Relaxed surfaces of RuCo3O8 (Immm)

Miller indices refer to the conventional cell with roughly a = 6.1 Å, b = 6.1 Å, c = 6.1 Å. A slab's termination, or an adsorbate's site, needn't be the most stable one. Unless it was free, the lattice is the bulk crystal's, which may come from another functional.

A (031) slab (18 Co, 48 O and 6 Ru atoms, net moment 10.7 μB), relaxed in r2SCAN with the first 32 atoms held:
72
Lattice="5.7997 0 0 -2.8999 9.6205 0 0 0 26.573" pbc="T T F"
O -1.481 9.269 11.076
O 1.481 9.269 11.076
Co 1.447 2.916 11.255
Co 4.352 2.916 11.255
O -1.419 6.183 11.434
O 1.419 6.183 11.434
O 0 1.793 11.632
O 2.9 1.811 11.625
Co 0 0.033 12.221
Ru 2.9 0.033 12.221
O 0 7.876 12.817
O 2.9 7.894 12.811
O 1.481 3.504 13.009
O 4.319 3.504 13.009
Co -1.452 6.771 13.188
Co 1.452 6.771 13.188
O 1.419 0.417 13.367
O 4.381 0.417 13.367
O 2.9 5.648 13.564
O 0 5.666 13.558
Ru 0 3.888 14.154
Co 2.9 3.888 14.154
O 2.9 2.128 14.744
O 0 2.11 14.75
O -1.419 7.359 14.942
O 1.419 7.359 14.942
Co 1.452 1.005 15.121
Co 4.347 1.005 15.121
O 1.481 4.272 15.3
O 4.319 4.272 15.3
O 0 9.502 15.497
O 2.9 9.52 15.491
O 1.495 1.916 7.183
O 4.304 1.916 7.183
Ru 0 1.894 8.262
Co 2.9 1.948 8.383
O 0 0.079 8.649
O 2.9 0.06 8.763
O -1.424 5.365 9.158
O 1.424 5.365 9.158
Co -1.424 8.657 9.32
Co 1.424 8.657 9.32
O 1.473 2.342 9.49
O 4.327 2.342 9.49
O 2.9 7.561 9.514
O 0 7.493 9.564
Ru 2.9 5.743 10.174
Co 0 5.766 10.326
O 0 4.025 10.891
O 2.9 3.994 10.886
Co 0 7.747 16.068
Ru 2.9 7.752 16.113
O 0 6.019 16.842
O 2.9 6.003 16.843
O 1.432 1.593 16.893
O 4.367 1.593 16.893
Co -1.431 4.862 17.058
Co 1.431 4.862 17.058
O -1.414 8.159 17.222
O 1.414 8.159 17.222
O 0 3.804 17.569
O 2.9 3.862 17.588
Co 0 1.966 18.016
Ru 2.9 2.019 18.18
O 2.9 0.212 18.832
O 0 0.255 18.796
Co -1.455 8.669 19.003
Co 1.455 8.669 19.003
O 1.421 2.371 19.182
O 4.379 2.371 19.182
O 0 7.718 19.568
O 2.9 7.752 19.586

A (130) slab (18 Co, 48 O and 6 Ru atoms, net moment 13.9 μB), relaxed in r2SCAN with the first 27 atoms held:
72
Lattice="6.0811 0 0 -3.0405 9.2213 0 0 0 26.3162" pbc="T T F"
O 0 7.73 11.056
Co 0 1.677 11.224
O 3.041 4.781 11.413
O 1.166 0.306 11.705
Ru 3.041 0.306 11.705
O 4.916 0.306 11.705
O 0 5.053 11.997
Co 3.041 8.157 12.187
O 3.041 2.104 12.354
O -1.856 6.792 12.667
Co 0 6.792 12.667
O 1.856 6.792 12.667
O 0 2.258 12.98
Co 3.041 5.426 13.147
O 0 8.531 13.336
Ru 0 4.056 13.629
O 1.875 4.056 13.629
O 4.206 4.056 13.629
O 3.041 8.803 13.921
Co 3.041 2.686 14.11
O 0 5.854 14.277
Co 0 1.32 14.59
O 1.856 1.32 14.59
O 4.225 1.32 14.59
O 3.041 6.008 14.903
Co 0 9.176 15.07
O 0 3.059 15.26
O 3.041 9.177 7.263
O 1.699 1.731 7.431
O 4.382 1.731 7.431
Ru 0 1.92 7.924
O 3.041 6.659 8.087
Co 3.041 0.633 8.312
O 0 3.616 8.544
O -1.157 8.393 8.736
O 1.157 8.393 8.736
Co 3.041 8.369 8.794
O 3.041 3.955 9.136
Co 0 7.149 9.403
O 0 0.971 9.486
Ru 3.041 5.712 9.642
O -1.133 5.735 9.688
O 1.133 5.735 9.688
O 3.041 1.329 10.043
Co 0 4.357 10.232
O 3.041 7.512 10.441
O 1.189 3.03 10.758
O 4.892 3.03 10.758
Co 3.041 3.062 10.76
Ru 3.041 7.791 15.532
O -1.168 7.823 15.593
O 1.168 7.823 15.593
O 3.041 3.322 15.847
Co 0 6.496 16.148
O 0 0.404 16.2
Co 3.041 5.033 16.502
O -1.164 5.091 16.618
O 1.164 5.091 16.618
O 3.041 0.634 16.769
Co 0 3.728 16.887
O 3.041 6.741 17.181
O 1.118 2.44 17.616
Ru 3.041 2.42 17.603
O 4.963 2.44 17.616
O 0 7.194 17.871
Co 0 1.02 17.985
O 3.041 4.173 18.16
Co 0 8.877 18.352
Co 3.041 7.651 18.725
O -1.811 9.013 18.747
O 1.811 9.013 18.747
O 3.041 1.429 19.129
